Relaxed structures from a DFT study of CH3NCH adsorbed on N-terminated ε-TaN(10-11)

They can include metastable forms and reference structures, such as a clean host or a free molecule. Learned potentials proposed many of the starting structures, and made any amorphous part.

A slab (C2H4N49Ta48), relaxed in rev-vdW-DF2 with the first 56 atoms held:
103
Lattice="10.7408 0 0 0 10.4199 0 0 0 25" pbc="T T F"
N 3.712 1.023 6
N 9.083 3.628 6
N 3.712 6.233 6
N 9.083 8.838 6
Ta 5.541 0 6.553
Ta 0.17 2.605 6.553
Ta 5.541 5.21 6.553
Ta 0.17 7.815 6.553
Ta 2.224 0 6.961
N 7.594 0.559 6.961
Ta 7.594 2.605 6.961
N 2.224 3.164 6.961
Ta 2.224 5.21 6.961
N 7.594 5.769 6.961
Ta 7.594 7.815 6.961
N 2.224 8.374 6.961
Ta 9.648 0 7.369
Ta 4.277 2.605 7.369
Ta 9.648 5.21 7.369
Ta 4.277 7.815 7.369
N 0.735 1.023 7.922
N 6.106 3.628 7.922
N 0.735 6.233 7.922
N 6.106 8.838 7.922
N 5.292 1.023 8.447
N 10.662 3.628 8.447
N 5.292 6.233 8.447
N 10.662 8.838 8.447
Ta 7.12 0 9
Ta 1.75 2.605 9
Ta 7.12 5.21 9
Ta 1.75 7.815 9
Ta 3.803 0 9.408
N 9.174 0.559 9.408
Ta 9.174 2.605 9.408
N 3.803 3.164 9.408
Ta 3.803 5.21 9.408
N 9.174 5.769 9.408
Ta 9.174 7.815 9.408
N 3.803 8.374 9.408
Ta 0.486 0 9.816
Ta 5.857 2.605 9.816
Ta 0.486 5.21 9.816
Ta 5.857 7.815 9.816
N 2.315 1.023 10.369
N 7.685 3.628 10.369
N 2.315 6.233 10.369
N 7.685 8.838 10.369
N 6.872 1.023 10.894
N 1.501 3.628 10.894
N 6.872 6.233 10.894
N 1.501 8.838 10.894
Ta 8.7 0 11.447
Ta 3.33 2.605 11.447
Ta 8.7 5.21 11.447
Ta 3.33 7.815 11.447
Ta 0.013 2.606 11.843
N 0.013 0.563 11.857
N 5.382 3.146 11.86
Ta 5.397 5.186 11.851
N 0.014 5.772 11.862
Ta 0.019 7.811 11.86
N 5.378 8.366 11.865
Ta 5.384 10.409 11.861
Ta 2.063 0.015 12.263
Ta 7.436 2.597 12.26
Ta 2.069 5.211 12.274
Ta 7.431 7.807 12.269
N 3.883 1.037 12.797
N 9.269 3.632 12.795
N 3.922 6.221 12.812
N 9.274 8.839 12.799
N 8.415 1.004 13.323
N 3.05 3.611 13.326
N 8.424 6.211 13.335
N 3.043 8.822 13.304
Ta 10.345 0.032 13.944
Ta 4.969 2.582 13.934
Ta 10.353 5.256 13.939
Ta 4.951 7.789 13.956
Ta 6.891 5.162 14.248
N 1.591 0.654 14.26
Ta 1.475 2.637 14.256
N 6.997 3.15 14.318
N 6.988 8.399 14.319
Ta 6.875 10.415 14.262
N 1.66 5.813 14.35
Ta 1.544 7.846 14.4
Ta 9.092 2.641 14.591
Ta 3.74 5.184 14.611
Ta 9.102 7.857 14.602
Ta 3.68 10.363 14.634
N 5.415 6.101 15.142
N 5.361 0.916 15.158
N 10.723 3.603 15.166
N 10.691 8.83 15.184
C 3.739 8.208 15.755
N 2.646 9.078 15.955
H 4.175 7.798 16.68
H 1.269 10.005 17.226
C 2.085 9.274 17.293
H 1.675 8.329 17.688
H 2.861 9.642 17.983

A slab (C2H4N49Ta48), relaxed in rev-vdW-DF2 with the first 56 atoms held:
103
Lattice="10.7408 0 0 0 10.4199 0 0 0 25" pbc="T T F"
N 3.712 1.023 6
N 9.083 3.628 6
N 3.712 6.233 6
N 9.083 8.838 6
Ta 5.541 0 6.553
Ta 0.17 2.605 6.553
Ta 5.541 5.21 6.553
Ta 0.17 7.815 6.553
Ta 2.224 0 6.961
N 7.594 0.559 6.961
Ta 7.594 2.605 6.961
N 2.224 3.164 6.961
Ta 2.224 5.21 6.961
N 7.594 5.769 6.961
Ta 7.594 7.815 6.961
N 2.224 8.374 6.961
Ta 9.648 0 7.369
Ta 4.277 2.605 7.369
Ta 9.648 5.21 7.369
Ta 4.277 7.815 7.369
N 0.735 1.023 7.922
N 6.106 3.628 7.922
N 0.735 6.233 7.922
N 6.106 8.838 7.922
N 5.292 1.023 8.447
N 10.662 3.628 8.447
N 5.292 6.233 8.447
N 10.662 8.838 8.447
Ta 7.12 0 9
Ta 1.75 2.605 9
Ta 7.12 5.21 9
Ta 1.75 7.815 9
Ta 3.803 0 9.408
N 9.174 0.559 9.408
Ta 9.174 2.605 9.408
N 3.803 3.164 9.408
Ta 3.803 5.21 9.408
N 9.174 5.769 9.408
Ta 9.174 7.815 9.408
N 3.803 8.374 9.408
Ta 0.486 0 9.816
Ta 5.857 2.605 9.816
Ta 0.486 5.21 9.816
Ta 5.857 7.815 9.816
N 2.315 1.023 10.369
N 7.685 3.628 10.369
N 2.315 6.233 10.369
N 7.685 8.838 10.369
N 6.872 1.023 10.894
N 1.501 3.628 10.894
N 6.872 6.233 10.894
N 1.501 8.838 10.894
Ta 8.7 0 11.447
Ta 3.33 2.605 11.447
Ta 8.7 5.21 11.447
Ta 3.33 7.815 11.447
Ta 0.013 2.606 11.844
N 0.013 0.562 11.857
N 5.382 3.146 11.86
Ta 5.397 5.186 11.851
N 0.014 5.772 11.862
Ta 0.019 7.811 11.86
N 5.378 8.366 11.865
Ta 5.384 10.409 11.861
Ta 2.063 0.015 12.263
Ta 7.436 2.597 12.26
Ta 2.069 5.211 12.274
Ta 7.431 7.807 12.269
N 3.883 1.037 12.797
N 9.269 3.632 12.795
N 3.921 6.221 12.812
N 9.274 8.839 12.799
N 8.415 1.004 13.323
N 3.05 3.611 13.326
N 8.424 6.211 13.335
N 3.043 8.822 13.304
Ta 10.345 0.032 13.944
Ta 4.969 2.582 13.934
Ta 10.353 5.256 13.939
Ta 4.951 7.789 13.956
Ta 6.89 5.162 14.248
N 1.591 0.655 14.26
Ta 1.474 2.638 14.256
N 6.997 3.149 14.318
N 6.988 8.399 14.319
Ta 6.874 10.415 14.262
N 1.66 5.813 14.35
Ta 1.544 7.846 14.401
Ta 9.091 2.641 14.592
Ta 3.74 5.184 14.611
Ta 9.102 7.857 14.602
Ta 3.68 10.363 14.633
N 5.415 6.101 15.142
N 5.361 0.916 15.158
N 10.723 3.602 15.166
N 10.691 8.831 15.184
C 3.737 8.209 15.756
N 2.645 9.079 15.955
H 4.173 7.798 16.681
H 1.268 10.011 17.224
C 2.083 9.28 17.292
H 1.671 8.336 17.689
H 2.86 9.648 17.98

A slab (C2H4N49Ta48), relaxed in rev-vdW-DF2 with the first 56 atoms held:
103
Lattice="10.7408 0 0 0 10.4199 0 0 0 25" pbc="T T F"
N 3.712 1.023 6
N 9.083 3.628 6
N 3.712 6.233 6
N 9.083 8.838 6
Ta 5.541 0 6.553
Ta 0.17 2.605 6.553
Ta 5.541 5.21 6.553
Ta 0.17 7.815 6.553
Ta 2.224 0 6.961
N 7.594 0.559 6.961
Ta 7.594 2.605 6.961
N 2.224 3.164 6.961
Ta 2.224 5.21 6.961
N 7.594 5.769 6.961
Ta 7.594 7.815 6.961
N 2.224 8.374 6.961
Ta 9.648 0 7.369
Ta 4.277 2.605 7.369
Ta 9.648 5.21 7.369
Ta 4.277 7.815 7.369
N 0.735 1.023 7.922
N 6.106 3.628 7.922
N 0.735 6.233 7.922
N 6.106 8.838 7.922
N 5.292 1.023 8.447
N 10.662 3.628 8.447
N 5.292 6.233 8.447
N 10.662 8.838 8.447
Ta 7.12 0 9
Ta 1.75 2.605 9
Ta 7.12 5.21 9
Ta 1.75 7.815 9
Ta 3.803 0 9.408
N 9.174 0.559 9.408
Ta 9.174 2.605 9.408
N 3.803 3.164 9.408
Ta 3.803 5.21 9.408
N 9.174 5.769 9.408
Ta 9.174 7.815 9.408
N 3.803 8.374 9.408
Ta 0.486 0 9.816
Ta 5.857 2.605 9.816
Ta 0.486 5.21 9.816
Ta 5.857 7.815 9.816
N 2.315 1.023 10.369
N 7.685 3.628 10.369
N 2.315 6.233 10.369
N 7.685 8.838 10.369
N 6.872 1.023 10.894
N 1.501 3.628 10.894
N 6.872 6.233 10.894
N 1.501 8.838 10.894
Ta 8.7 0 11.447
Ta 3.33 2.605 11.447
Ta 8.7 5.21 11.447
Ta 3.33 7.815 11.447
Ta 0.015 2.599 11.844
Ta 5.393 5.188 11.85
Ta 0.007 7.812 11.843
N 0.014 0.558 11.859
N 5.38 3.148 11.859
N 0.011 5.774 11.858
N 5.381 8.371 11.851
Ta 5.386 10.41 11.861
Ta 2.066 0.004 12.276
Ta 7.434 2.606 12.261
Ta 2.065 5.215 12.269
Ta 7.427 7.809 12.271
N 3.884 1.02 12.8
N 9.273 3.632 12.793
N 3.913 6.22 12.805
N 9.273 8.838 12.796
N 8.414 1.016 13.319
N 3.042 3.606 13.317
N 8.412 6.206 13.34
N 3.083 8.81 13.334
Ta 10.34 0.028 13.941
Ta 4.955 2.587 13.934
Ta 10.352 5.249 13.934
Ta 4.983 7.777 13.935
Ta 6.877 0.019 14.249
N 1.584 0.628 14.293
Ta 1.486 2.622 14.261
N 6.995 3.178 14.316
Ta 6.863 5.183 14.259
N 1.652 5.797 14.336
N 6.995 8.408 14.321
Ta 1.546 7.852 14.409
Ta 9.092 2.648 14.594
Ta 3.707 5.188 14.608
Ta 9.101 7.859 14.602
Ta 3.645 10.395 14.66
N 5.378 0.955 15.137
N 10.73 3.591 15.166
N 5.36 6.124 15.168
N 10.709 8.824 15.185
N 4.389 8.727 15.779
C 3.004 8.412 15.912
H 6.177 9.191 16.811
H 2.684 8.334 16.967
C 5.181 8.773 17.011
H 5.299 7.75 17.4
H 4.684 9.405 17.766

A slab (C2H4N49Ta48), relaxed in rev-vdW-DF2 with the first 56 atoms held:
103
Lattice="10.7408 0 0 0 10.4199 0 0 0 25" pbc="T T F"
N 3.712 1.023 6
N 9.083 3.628 6
N 3.712 6.233 6
N 9.083 8.838 6
Ta 5.541 0 6.553
Ta 0.17 2.605 6.553
Ta 5.541 5.21 6.553
Ta 0.17 7.815 6.553
Ta 2.224 0 6.961
N 7.594 0.559 6.961
Ta 7.594 2.605 6.961
N 2.224 3.164 6.961
Ta 2.224 5.21 6.961
N 7.594 5.769 6.961
Ta 7.594 7.815 6.961
N 2.224 8.374 6.961
Ta 9.648 0 7.369
Ta 4.277 2.605 7.369
Ta 9.648 5.21 7.369
Ta 4.277 7.815 7.369
N 0.735 1.023 7.922
N 6.106 3.628 7.922
N 0.735 6.233 7.922
N 6.106 8.838 7.922
N 5.292 1.023 8.447
N 10.662 3.628 8.447
N 5.292 6.233 8.447
N 10.662 8.838 8.447
Ta 7.12 0 9
Ta 1.75 2.605 9
Ta 7.12 5.21 9
Ta 1.75 7.815 9
Ta 3.803 0 9.408
N 9.174 0.559 9.408
Ta 9.174 2.605 9.408
N 3.803 3.164 9.408
Ta 3.803 5.21 9.408
N 9.174 5.769 9.408
Ta 9.174 7.815 9.408
N 3.803 8.374 9.408
Ta 0.486 0 9.816
Ta 5.857 2.605 9.816
Ta 0.486 5.21 9.816
Ta 5.857 7.815 9.816
N 2.315 1.023 10.369
N 7.685 3.628 10.369
N 2.315 6.233 10.369
N 7.685 8.838 10.369
N 6.872 1.023 10.894
N 1.501 3.628 10.894
N 6.872 6.233 10.894
N 1.501 8.838 10.894
Ta 8.7 0 11.447
Ta 3.33 2.605 11.447
Ta 8.7 5.21 11.447
Ta 3.33 7.815 11.447
Ta 0.023 2.583 11.849
Ta 5.377 5.207 11.843
Ta 5.385 10.414 11.844
N 0.009 0.543 11.859
N 5.381 3.169 11.858
N 0.011 5.766 11.85
Ta 0.015 7.805 11.861
N 5.384 8.373 11.859
Ta 2.063 0.001 12.261
Ta 7.435 2.611 12.269
Ta 2.056 5.204 12.271
Ta 7.436 7.818 12.276
N 3.903 1.027 12.793
N 9.284 3.615 12.804
N 3.902 6.233 12.796
N 9.254 8.835 12.801
N 8.412 1.001 13.317
N 3.041 3.601 13.341
N 8.453 6.204 13.334
N 3.043 8.831 13.319
Ta 4.982 2.644 13.935
Ta 10.354 5.171 13.935
Ta 4.969 7.843 13.941
Ta 10.326 10.402 13.934
Ta 1.506 7.834 14.249
Ta 6.856 0.017 14.261
N 1.624 0.574 14.316
Ta 1.492 2.578 14.259
N 7.023 3.192 14.337
N 1.624 5.803 14.322
N 6.954 8.444 14.292
Ta 6.916 5.248 14.41
Ta 3.722 0.044 14.594
Ta 9.077 2.582 14.608
Ta 3.731 5.254 14.602
Ta 9.015 7.789 14.661
N 0.007 8.77 15.138
N 5.359 0.986 15.166
N 10.729 3.518 15.168
N 5.338 6.219 15.185
N 9.757 6.119 15.78
C 8.368 5.818 15.916
H 0.806 6.576 16.81
H 8.046 5.754 16.971
C 10.548 6.166 17.012
H 10.66 5.145 17.408
H 10.056 6.806 17.762

A slab (C2H4N49Ta48), relaxed in rev-vdW-DF2 with the first 56 atoms held:
103
Lattice="10.7408 0 0 0 10.4199 0 0 0 25" pbc="T T F"
N 3.712 1.023 6
N 9.083 3.628 6
N 3.712 6.233 6
N 9.083 8.838 6
Ta 5.541 0 6.553
Ta 0.17 2.605 6.553
Ta 5.541 5.21 6.553
Ta 0.17 7.815 6.553
Ta 2.224 0 6.961
N 7.594 0.559 6.961
Ta 7.594 2.605 6.961
N 2.224 3.164 6.961
Ta 2.224 5.21 6.961
N 7.594 5.769 6.961
Ta 7.594 7.815 6.961
N 2.224 8.374 6.961
Ta 9.648 0 7.369
Ta 4.277 2.605 7.369
Ta 9.648 5.21 7.369
Ta 4.277 7.815 7.369
N 0.735 1.023 7.922
N 6.106 3.628 7.922
N 0.735 6.233 7.922
N 6.106 8.838 7.922
N 5.292 1.023 8.447
N 10.662 3.628 8.447
N 5.292 6.233 8.447
N 10.662 8.838 8.447
Ta 7.12 0 9
Ta 1.75 2.605 9
Ta 7.12 5.21 9
Ta 1.75 7.815 9
Ta 3.803 0 9.408
N 9.174 0.559 9.408
Ta 9.174 2.605 9.408
N 3.803 3.164 9.408
Ta 3.803 5.21 9.408
N 9.174 5.769 9.408
Ta 9.174 7.815 9.408
N 3.803 8.374 9.408
Ta 0.486 0 9.816
Ta 5.857 2.605 9.816
Ta 0.486 5.21 9.816
Ta 5.857 7.815 9.816
N 2.315 1.023 10.369
N 7.685 3.628 10.369
N 2.315 6.233 10.369
N 7.685 8.838 10.369
N 6.872 1.023 10.894
N 1.501 3.628 10.894
N 6.872 6.233 10.894
N 1.501 8.838 10.894
Ta 8.7 0 11.447
Ta 3.33 2.605 11.447
Ta 8.7 5.21 11.447
Ta 3.33 7.815 11.447
Ta 0.022 2.583 11.849
Ta 5.377 5.207 11.843
Ta 5.385 10.414 11.844
N 0.009 0.543 11.859
N 5.381 3.169 11.858
N 0.011 5.766 11.851
Ta 0.016 7.805 11.861
N 5.384 8.373 11.859
Ta 2.063 0.001 12.261
Ta 7.435 2.611 12.269
Ta 2.057 5.204 12.271
Ta 7.436 7.818 12.276
N 3.903 1.027 12.793
N 9.284 3.615 12.805
N 3.902 6.233 12.796
N 9.254 8.835 12.801
N 8.412 1.001 13.317
N 3.041 3.601 13.34
N 8.453 6.205 13.334
N 3.044 8.831 13.319
Ta 4.982 2.644 13.934
Ta 10.353 5.172 13.935
Ta 4.969 7.843 13.941
Ta 10.326 10.402 13.934
Ta 1.506 7.834 14.248
Ta 6.856 0.017 14.261
N 1.624 0.574 14.316
Ta 1.492 2.579 14.259
N 7.022 3.192 14.336
N 1.624 5.803 14.321
N 6.954 8.443 14.293
Ta 6.916 5.247 14.409
Ta 3.722 0.043 14.594
Ta 9.078 2.582 14.608
Ta 3.731 5.254 14.602
Ta 9.015 7.79 14.66
N 0.008 8.77 15.137
N 5.359 0.986 15.166
N 10.73 3.519 15.168
N 5.338 6.219 15.185
N 9.76 6.122 15.779
C 8.375 5.807 15.912
H 0.804 6.593 16.812
H 8.054 5.727 16.967
C 10.552 6.168 17.011
H 10.677 5.144 17.396
H 10.052 6.793 17.768
